Relaxed surfaces of Ra2Ba3Sb3Au (P63/mcm)

Miller indices refer to the conventional cell with roughly a = 10.2 Å, c = 8.1 Å. A slab's termination, or an adsorbate's site, needn't be the most stable one. Unless it was free, the lattice is the bulk crystal's, which may come from another functional.

A (0001) slab (8 Au, 24 Ba, 16 Ra and 24 Sb atoms), relaxed in r2SCAN with the first 30 atoms held:
72
Lattice="10.2246 0 0 0 17.7095 0 0 0 32.2329" pbc="T T F"
Sb 3.971 0 14.077
Ba 7.564 0 14.077
Ba 1.33 2.304 14.077
Sb 8.239 3.439 14.077
Sb 3.127 5.416 14.077
Ba 6.442 6.551 14.077
Ba 2.452 8.855 14.077
Sb 9.083 8.855 14.077
Ba 6.442 11.159 14.077
Sb 3.127 12.294 14.077
Sb 8.239 14.271 14.077
Ba 1.33 15.406 14.077
Au 0 0 16.116
Ra 5.112 2.952 16.116
Ra 0 5.903 16.116
Au 5.112 8.855 16.116
Ra 0 11.806 16.116
Ra 5.112 14.758 16.116
Ba 2.66 0 18.156
Sb 6.254 0 18.156
Ba 8.895 2.304 18.156
Sb 1.985 3.439 18.156
Sb 7.098 5.416 18.156
Ba 3.782 6.551 18.156
Sb 1.141 8.855 18.156
Ba 7.773 8.855 18.156
Ba 3.782 11.159 18.156
Sb 7.098 12.294 18.156
Sb 1.985 14.271 18.156
Ba 8.895 15.406 18.156
Ra 10.039 5.827 7.986
Ra 10.039 11.882 7.986
Au 5.342 8.855 8.138
Sb 1.027 8.855 9.608
Sb 1.81 3.526 9.856
Ba 3.904 6.564 9.879
Ba 3.904 11.145 9.879
Sb 1.81 14.183 9.856
Ba 2.848 0 10.062
Sb 7.245 5.464 10.081
Sb 7.245 12.245 10.081
Sb 6.302 0 10.404
Ba 7.747 8.855 10.359
Ba 8.755 2.366 10.477
Ba 8.755 15.343 10.477
Ra 5.012 3.042 11.783
Ra 5.012 14.667 11.783
Ra 0.091 5.945 12.046
Ra 0.091 11.764 12.046
Au 0.177 0 12.059
Au 4.976 8.855 12.084
Au 0.137 0 20.149
Ra 5.021 2.91 20.187
Au 4.935 8.855 20.174
Ra 5.021 14.8 20.187
Ra 0.1 5.812 20.45
Ra 0.1 11.897 20.45
Ba 6.582 6.489 21.756
Sb 9.035 8.855 21.829
Ba 6.582 11.221 21.756
Ba 7.59 0 21.874
Sb 8.092 3.391 22.152
Ba 2.264 8.855 22.171
Sb 8.092 14.319 22.152
Ba 1.208 2.29 22.354
Sb 3.303 5.328 22.377
Sb 3.303 12.381 22.377
Ba 1.208 15.419 22.354
Sb 4.085 0 22.625
Au 9.995 0 24.095
Ra 5.298 3.027 24.247
Ra 5.298 14.682 24.247

A (0001) slab (4 Au, 12 Ba, 8 Ra and 12 Sb atoms), relaxed in r2SCAN with the first 18 atoms held:
36
Lattice="10.2246 0 0 -5.1123 8.8548 0 0 0 30.1938" pbc="T T F"
Ba 2.66 0 12.038
Sb 6.254 0 12.038
Ba -1.33 2.304 12.038
Sb 1.985 3.439 12.038
Sb -3.127 5.416 12.038
Ba 3.782 6.551 12.038
Au 0 0 14.077
Ra 5.112 2.952 14.077
Ra 0 5.903 14.077
Sb 3.971 0 16.116
Ba 7.564 0 16.116
Ba 1.33 2.304 16.116
Sb -1.985 3.439 16.116
Sb 3.127 5.416 16.116
Ba -3.782 6.551 16.116
Au 0 0 18.156
Ra 5.112 2.952 18.156
Ra 0 5.903 18.156
Ba 7.308 0 8.257
Ba 1.458 2.526 8.257
Ba -3.654 6.329 8.257
Sb 3.748 0 8.466
Sb -1.874 3.246 8.466
Sb 3.238 5.609 8.466
Ra 5.112 2.952 9.897
Ra 0 5.903 9.897
Au 0 0 9.995
Ba 2.547 0 20.113
Ba -1.273 2.206 20.113
Ba 3.839 6.649 20.113
Sb 6.047 0 20.597
Sb 2.089 3.618 20.597
Sb -3.023 5.237 20.597
Au 0 0 22.095
Ra 5.112 2.952 22.417
Ra 0 5.903 22.417

A (10-12) slab (6 Au, 18 Ba, 12 Ra and 18 Sb atoms), relaxed in r2SCAN with the first 20 atoms held:
54
Lattice="10.2246 0 0 0 19.4976 0 0 0 27.0327" pbc="T T F"
Au 0 3.412 11.664
Au 5.112 13.161 11.664
Sb 1.985 7.389 12.078
Sb 3.127 17.137 12.078
Ba 8.895 6.358 12.553
Ba 6.442 16.106 12.553
Ra 5.112 0.731 12.899
Ra 0 10.48 12.899
Ba 2.66 4.265 13.516
Sb 6.254 4.265 13.516
Ba 2.452 14.014 13.516
Sb 9.083 14.014 13.516
Ra 5.112 7.799 14.134
Ra 0 17.548 14.134
Ba 8.895 2.173 14.48
Ba 6.442 11.921 14.48
Sb 1.985 1.142 14.955
Sb 3.127 10.89 14.955
Au 0 5.118 15.368
Au 5.112 14.867 15.368
Ba 1.014 3.61 8.457
Au 9.551 0.821 8.646
Ra 6.18 18.738 8.763
Sb 6.793 15.37 8.895
Sb 8.552 5.55 8.974
Ra 9.996 8.607 9.195
Ba 3.603 14.741 9.351
Sb 4.005 2.426 9.823
Sb 1.184 12.306 9.924
Ba 7.916 12.437 10.119
Ra 5.224 5.988 10.19
Ba 7.445 2.7 10.28
Ra 9.956 15.851 10.285
Ba 1.414 0.531 11.194
Sb 7.036 9.274 11.232
Ba 3.712 10.321 11.23
Sb 8.29 18.976 11.508
Sb 8.29 9.052 15.525
Ba 1.414 7.999 15.839
Ba 3.712 17.707 15.802
Sb 7.036 18.754 15.801
Ra 9.956 12.177 16.748
Ra 5.224 2.542 16.843
Ba 7.445 5.83 16.752
Ba 7.916 15.591 16.914
Sb 1.184 15.722 17.109
Sb 4.005 6.104 17.21
Ba 3.603 13.287 17.682
Ra 9.996 19.421 17.838
Sb 8.552 2.98 18.059
Sb 6.793 12.658 18.138
Ra 6.18 9.29 18.269
Au 9.551 7.709 18.386
Ba 1.014 4.92 18.576

A (30-34) slab (14 Au, 42 Ba, 28 Ra and 42 Sb atoms), relaxed in r2SCAN with the first 50 atoms held:
126
Lattice="10.2246 0 0 0 43.0495 0 0 0 26.7225" pbc="T T F"
Sb 1.985 8.625 11.407
Sb 8.239 30.149 11.407
Au 0 4.636 11.684
Ra 0 11.811 11.684
Ba 2.452 15.398 11.684
Sb 9.083 15.398 11.684
Ra 0 18.986 11.684
Au 0 26.161 11.684
Ra 0 33.336 11.684
Sb 1.141 36.923 11.684
Ba 7.773 36.923 11.684
Ra 0 40.511 11.684
Sb 8.239 0.648 11.961
Sb 1.985 22.172 11.961
Ba 8.895 7.691 12.052
Ba 1.33 29.215 12.052
Ba 6.442 13.503 12.993
Ba 3.782 35.028 12.993
Sb 7.098 20.546 13.084
Sb 3.127 42.071 13.084
Ra 5.112 2.208 13.361
Ba 2.66 5.795 13.361
Sb 6.254 5.795 13.361
Ra 5.112 9.383 13.361
Au 5.112 16.558 13.361
Ra 5.112 23.732 13.361
Sb 3.971 27.32 13.361
Ba 7.564 27.32 13.361
Ra 5.112 30.907 13.361
Au 5.112 38.082 13.361
Sb 3.127 12.569 13.638
Sb 7.098 34.094 13.638
Ba 3.782 19.612 13.729
Ba 6.442 41.137 13.729
Ba 8.895 3.9 14.671
Ba 1.33 25.424 14.671
Sb 8.239 10.943 14.762
Sb 1.985 32.467 14.762
Au 0 6.954 15.039
Ra 0 14.129 15.039
Sb 1.141 17.717 15.039
Ba 7.773 17.717 15.039
Ra 0 21.304 15.039
Au 0 28.479 15.039
Ra 0 35.654 15.039
Ba 2.452 39.241 15.039
Sb 9.083 39.241 15.039
Ra 0 42.829 15.039
Sb 1.985 2.966 15.316
Sb 8.239 24.491 15.316
Ra 9.729 9.574 8.206
Ra 0.646 16.57 8.214
Ra 0.495 31.099 8.206
Ra 9.579 38.094 8.214
Sb 0.968 12.958 8.431
Sb 9.257 34.483 8.431
Sb 8.585 19.407 8.569
Ba 1.257 21.086 8.556
Sb 1.64 40.932 8.569
Ba 8.968 42.611 8.556
Au 10.137 2.547 8.657
Sb 8.478 6.422 8.667
Au 0.087 24.072 8.657
Sb 1.746 27.947 8.667
Ba 1.391 5.414 8.936
Ba 7.867 13.53 8.879
Ba 8.834 26.939 8.936
Ba 2.357 35.055 8.879
Ra 5.712 21.287 9.688
Ra 4.512 42.811 9.688
Ra 5.304 6.989 9.911
Au 5 14.555 9.935
Sb 3.167 18.42 9.873
Ra 4.921 28.514 9.911
Au 5.224 36.08 9.935
Sb 7.058 39.945 9.873
Ba 3.68 11.496 10.003
Ba 6.545 33.021 10.003
Sb 3.97 3.451 10.134
Sb 6.254 24.976 10.134
Ba 7.469 3.601 10.246
Ba 2.755 25.125 10.246
Sb 7.017 10.527 10.329
Sb 3.208 32.052 10.329
Ba 6.477 17.475 10.534
Ba 3.748 38.999 10.534
Ba 1.298 1.714 11.524
Ba 8.927 23.238 11.524
Ba 1.298 9.877 15.198
Ba 8.927 31.401 15.198
Ba 3.748 15.64 16.188
Ba 6.477 37.165 16.188
Sb 7.017 1.063 16.394
Sb 3.208 22.588 16.394
Ba 7.469 7.99 16.476
Ba 2.755 29.514 16.476
Sb 3.97 8.139 16.588
Sb 6.254 29.664 16.588
Ba 3.68 0.094 16.72
Ba 6.545 21.619 16.72
Ra 5.304 4.601 16.811
Sb 7.058 14.695 16.85
Au 5.224 18.56 16.788
Ra 4.921 26.126 16.811
Sb 3.167 36.22 16.85
Au 5 40.084 16.788
Ra 4.512 11.828 17.035
Ra 5.712 33.353 17.035
Ba 1.391 6.176 17.787
Ba 2.357 19.585 17.843
Ba 8.834 27.701 17.787
Ba 7.867 41.109 17.843
Sb 8.478 5.168 18.056
Au 10.137 9.043 18.066
Sb 1.746 26.693 18.056
Au 0.087 30.568 18.066
Ba 8.968 12.029 18.167
Sb 1.64 13.708 18.154
Ba 1.257 33.554 18.167
Sb 8.585 35.233 18.154
Sb 9.257 20.157 18.291
Sb 0.968 41.682 18.291
Ra 9.729 2.016 18.517
Ra 9.579 16.545 18.509
Ra 0.495 23.541 18.517
Ra 0.646 38.07 18.509

A (10-11) slab (8 Au, 24 Ba, 16 Ra and 24 Sb atoms), relaxed in r2SCAN with the first 24 atoms held:
72
Lattice="10.2246 0 0 0 24.0777 0 0 0 27.9184" pbc="T T F"
Ba 1.33 11.365 12.398
Ba 6.442 23.404 12.398
Ba 8.895 5.213 12.52
Au 0 8.289 12.459
Ba 3.782 17.252 12.52
Au 5.112 20.328 12.459
Sb 1.985 4.378 13.289
Sb 7.098 16.417 13.289
Ra 0 1.184 13.459
Ra 5.112 13.223 13.459
Sb 3.971 9.671 13.959
Ba 7.564 9.671 13.959
Ba 2.452 21.709 13.959
Sb 9.083 21.709 13.959
Ra 5.112 6.118 14.459
Ra 0 18.157 14.459
Sb 7.098 2.924 14.629
Sb 1.985 14.963 14.629
Ba 3.782 2.089 15.398
Ba 8.895 14.128 15.398
Ba 1.33 7.976 15.52
Au 0 11.052 15.459
Ba 6.442 20.015 15.52
Au 5.112 23.091 15.459
Ra 5.515 0.612 8.306
Sb 4.044 3.868 8.259
Ra 0.879 12.521 8.289
Ba 7.188 4.789 8.505
Sb 1.865 9.509 9.084
Sb 6.774 21.582 9.243
Au 10.108 5.816 9.484
Ba 3.607 20.752 9.623
Ba 8.896 8.901 9.676
Au 5.368 18.023 9.688
Ba 1.275 2.739 9.765
Ba 6.271 14.986 9.896
Sb 8.202 1.856 10.345
Ra 9.959 22.434 10.31
Ba 2.912 6.585 10.434
Ra 4.929 10.339 10.409
Sb 3.25 13.761 10.453
Sb 8.295 12.268 10.846
Sb 6.346 7.005 11.106
Sb 1.113 18.936 11.131
Sb 2.98 23.989 11.211
Ba 7.896 19.191 11.281
Ra 0.248 15.384 11.462
Ra 4.988 3.118 11.59
Ra 10.1 4.184 16.329
Ra 5.36 15.996 16.457
Ba 2.783 12.189 16.637
Sb 8.092 7.391 16.708
Sb 1.234 0.297 16.813
Sb 6.225 12.444 16.787
Sb 3.182 19.112 17.072
Ba 8.024 0.717 17.484
Sb 8.362 17.619 17.465
Ra 10.041 21.041 17.509
Sb 3.09 5.446 17.573
Ra 4.847 8.946 17.608
Ba 1.158 16.394 18.022
Ba 6.387 4.564 18.153
Au 0.256 13.357 18.23
Ba 3.783 22.479 18.242
Ba 8.719 10.628 18.296
Au 4.996 1.486 18.434
Sb 1.661 9.798 18.675
Sb 6.977 21.871 18.835
Ba 2.075 2.513 19.413
Ra 0.403 6.691 19.613
Ra 5.991 18.859 19.63
Sb 9.157 3.435 19.659
